Relaxed structures: Pnma ThSe2(001) on P4/nmm NaMgAs(001)

3 cells of ThSe2(001) on 5 of NaMgAs(001), with [010] along [100]; the film is strained by −1.5% and −4.4% in the plane and +2.5% along its normal. The learned potential PET-MAD placed the film on the substrate, for up to three pairs of terminations. DFT then relaxed up to 6 Å on each side of the interface, with the rest of the substrate held and the rest of the film rigid, and the same atoms of each slab alone.

The interface (30 As, 30 Mg, 30 Na, 60 Se and 30 Th atoms), relaxed in r2SCAN+rVV10:
180
Lattice="4.3654 0 0 0 21.8269 0 0 0 57.6" pbc="T T F"
Na 4.359 2.186 6.911
Na 4.359 6.552 6.911
Na 4.359 10.917 6.911
Na 4.359 15.283 6.911
Na 4.359 19.648 6.911
As 2.172 0.003 7.832
As 2.172 4.369 7.832
As 2.172 8.734 7.832
As 2.172 13.099 7.832
As 2.172 17.465 7.832
Mg 4.353 -0.001 9.389
Mg 2.173 2.184 9.391
Mg 4.353 4.365 9.389
Mg 2.173 6.549 9.391
Mg 4.353 8.73 9.389
Mg 2.173 10.915 9.391
Mg 4.353 13.095 9.389
Mg 2.173 15.28 9.391
Mg 4.353 17.461 9.389
Mg 2.173 19.646 9.391
As 4.358 2.185 10.919
As 4.358 6.55 10.919
As 4.358 10.916 10.919
As 4.358 15.281 10.919
As 4.358 19.646 10.919
Na 2.183 0 11.934
Na 2.183 4.365 11.934
Na 2.183 8.731 11.934
Na 2.183 13.096 11.934
Na 2.183 17.462 11.934
Na 0 2.183 13.842
Na 0 6.548 13.842
Na 0 10.913 13.842
Na 0 15.279 13.842
Na 0 19.644 13.842
As 2.183 0 14.887
As 2.183 4.365 14.887
As 2.183 8.731 14.887
As 2.183 13.096 14.887
As 2.183 17.462 14.887
Mg 0 0 16.43
Mg 2.183 2.183 16.43
Mg 0 4.365 16.43
Mg 2.183 6.548 16.43
Mg 0 8.731 16.43
Mg 2.183 10.913 16.43
Mg 0 13.096 16.43
Mg 2.183 15.279 16.43
Mg 0 17.462 16.43
Mg 2.183 19.644 16.43
As 0 2.183 17.973
As 0 6.548 17.973
As 0 10.913 17.973
As 0 15.279 17.973
As 0 19.644 17.973
Na 2.183 0 19.018
Na 2.183 4.365 19.018
Na 2.183 8.731 19.018
Na 2.183 13.096 19.018
Na 2.183 17.462 19.018
Na 0 2.183 20.927
Na 0 6.548 20.927
Na 0 10.913 20.927
Na 0 15.279 20.927
Na 0 19.644 20.927
As 2.181 8.69 21.86
As 2.182 13.194 21.933
As 2.183 17.328 21.911
As 2.183 0.114 21.962
As 2.181 4.284 22.255
Mg 4.364 8.769 23.328
Mg 2.181 10.972 23.318
Mg 2.183 19.669 23.284
Mg 0 17.396 23.359
Mg 2.181 6.565 23.509
Mg 4.364 13.123 23.52
Mg 2.182 15.215 23.594
Mg 0 21.821 23.554
Mg 2.182 2.078 23.889
Mg 4.364 4.296 23.88
As 4.364 10.907 24.832
As 0 19.526 24.788
As 4.363 6.812 25.128
As 0 15.293 25.211
As 4.365 1.965 25.374
Na 2.182 17.513 25.504
Na 2.181 8.967 25.595
Na 2.177 12.667 26.339
Na 2.179 5.436 26.585
Na 2.184 20.465 26.567
Se 2.183 10.307 28.038
Se 2.184 3.226 28.147
Se 2.184 17.712 28.128
Th 0.001 1.469 28.514
Th 0.001 15.864 28.503
Se 0 12.966 28.614
Se 0.001 20.378 28.633
Th 0.001 8.581 28.686
Se 0.001 5.738 28.751
Se 2.184 0.554 30.247
Se 2.184 15.055 30.237
Se 2.183 7.757 30.329
Th 2.183 12.241 30.601
Th 2.184 19.558 30.611
Th 2.184 4.921 30.663
Se 0.001 17.509 31.114
Se 0.001 2.942 31.198
Se 0.001 10.24 31.16
Se 0.001 13.836 32.609
Se 0.001 21.111 32.621
Se 0.001 6.574 32.665
Th 2.183 1.323 33.083
Th 2.183 8.599 33.083
Th 2.183 15.875 33.083
Se 2.184 4.213 33.539
Se 2.184 11.489 33.539
Se 2.184 18.764 33.539
Se 4.364 2.078 34.881
Se 4.364 9.353 34.881
Se 4.364 16.629 34.881
Th 0.002 4.968 35.343
Th 0.002 12.243 35.343
Th 0.002 19.519 35.343
Se 2.184 6.997 35.773
Se 2.184 14.273 35.773
Se 2.184 21.548 35.773
Se 2.185 3.361 37.305
Se 2.185 10.637 37.305
Se 2.185 17.913 37.305
Th 0.003 1.329 37.738
Th 0.003 8.605 37.738
Th 0.003 15.88 37.738
Se 0 5.718 38.199
Se 0 12.993 38.199
Se 0 20.269 38.199
Se 2.185 0.577 39.541
Se 2.185 7.853 39.541
Se 2.185 15.129 39.541
Th 2.184 4.96 39.998
Th 2.184 12.236 39.998
Th 2.184 19.512 39.998
Se 0.003 2.932 40.435
Se 0.003 10.207 40.435
Se 0.003 17.483 40.435
Se 0.002 6.568 41.962
Se 0.002 13.844 41.962
Se 0.002 21.119 41.962
Th 2.183 1.323 42.399
Th 2.183 8.599 42.399
Th 2.183 15.875 42.399
Se 2.184 4.213 42.856
Se 2.184 11.489 42.856
Se 2.184 18.764 42.856
Se 4.364 2.078 44.198
Se 4.364 9.353 44.198
Se 4.364 16.629 44.198
Th 0.002 4.968 44.66
Th 0.002 12.243 44.66
Th 0.002 19.519 44.66
Se 2.183 7.011 45.094
Se 2.183 14.286 45.094
Se 2.183 21.562 45.094
Se 2.185 3.328 46.699
Se 2.185 10.603 46.699
Se 2.185 17.879 46.699
Th 0.001 1.266 47.108
Th 0.001 8.542 47.108
Th 0.001 15.817 47.108
Se 0 5.739 47.449
Se 0 13.014 47.449
Se 0 20.29 47.449
Se 2.187 0.799 49.121
Se 2.187 8.074 49.121
Se 2.187 15.35 49.121
Th 2.18 5.098 49.269
Th 2.18 12.374 49.269
Th 2.18 19.649 49.269
Se 4.363 4.097 50.731
Se 4.363 11.373 50.731
Se 4.363 18.649 50.731

The strained slab of Pnma ThSe2(001) alone (60 Se and 30 Th atoms), relaxed in r2SCAN+rVV10:
90
Lattice="4.3654 0 0 0 21.8269 0 0 0 38.4" pbc="T T F"
Se 2.187 2.381 7.59
Se 2.187 9.661 7.593
Se 2.187 16.929 7.587
Th 0.004 1.223 8.909
Th 0.004 8.5 8.91
Th 0.004 15.774 8.908
Se 0.004 5.525 9.047
Se 0.004 12.8 9.047
Se 0.004 20.075 9.047
Se 2.187 0.507 10.665
Se 2.187 7.783 10.666
Se 2.187 15.059 10.665
Th 2.187 4.993 11.007
Th 2.187 12.269 11.007
Th 2.187 19.545 11.008
Se 0.004 2.927 11.447
Se 0.004 10.203 11.448
Se 0.004 17.478 11.448
Se 0.004 6.537 13.021
Se 0.004 13.813 13.021
Se 0.004 21.088 13.021
Th 2.186 1.306 13.452
Th 2.186 8.581 13.452
Th 2.186 15.857 13.452
Se 2.187 4.195 13.909
Se 2.187 11.471 13.909
Se 2.187 18.747 13.909
Se 0.001 2.06 15.251
Se 0.001 9.336 15.251
Se 0.001 16.611 15.251
Th 0.004 4.95 15.713
Th 0.004 12.225 15.713
Th 0.004 19.501 15.713
Se 2.186 6.979 16.143
Se 2.186 14.255 16.143
Se 2.186 21.531 16.143
Se 2.187 3.344 17.674
Se 2.187 10.619 17.674
Se 2.187 17.895 17.674
Th 0.005 1.312 18.108
Th 0.005 8.587 18.108
Th 0.005 15.863 18.108
Se 0.003 5.7 18.568
Se 0.003 12.975 18.568
Se 0.003 20.251 18.568
Se 2.188 0.56 19.91
Se 2.188 7.835 19.91
Se 2.188 15.111 19.91
Th 2.187 4.943 20.367
Th 2.187 12.218 20.367
Th 2.187 19.494 20.367
Se 0.005 2.914 20.805
Se 0.005 10.19 20.805
Se 0.005 17.465 20.805
Se 0.004 6.55 22.332
Se 0.004 13.826 22.332
Se 0.004 21.101 22.332
Th 2.186 1.306 22.769
Th 2.186 8.581 22.769
Th 2.186 15.857 22.769
Se 2.187 4.195 23.226
Se 2.187 11.471 23.226
Se 2.187 18.747 23.226
Se 0.001 2.06 24.568
Se 0.001 9.336 24.568
Se 0.001 16.611 24.568
Th 0.004 4.95 25.03
Th 0.004 12.225 25.03
Th 0.004 19.501 25.03
Se 2.186 6.993 25.464
Se 2.186 14.269 25.464
Se 2.186 21.544 25.464
Se 2.187 3.31 27.069
Se 2.187 10.585 27.069
Se 2.187 17.861 27.069
Th 0.004 1.248 27.478
Th 0.004 8.524 27.478
Th 0.004 15.8 27.478
Se 0.002 5.721 27.819
Se 0.002 12.997 27.819
Se 0.002 20.272 27.819
Se 2.189 0.781 29.491
Se 2.189 8.057 29.491
Se 2.189 15.332 29.491
Th 2.183 5.08 29.638
Th 2.183 12.356 29.638
Th 2.183 19.632 29.638
Se 0 4.08 31.101
Se 0 11.355 31.101
Se 0 18.631 31.101
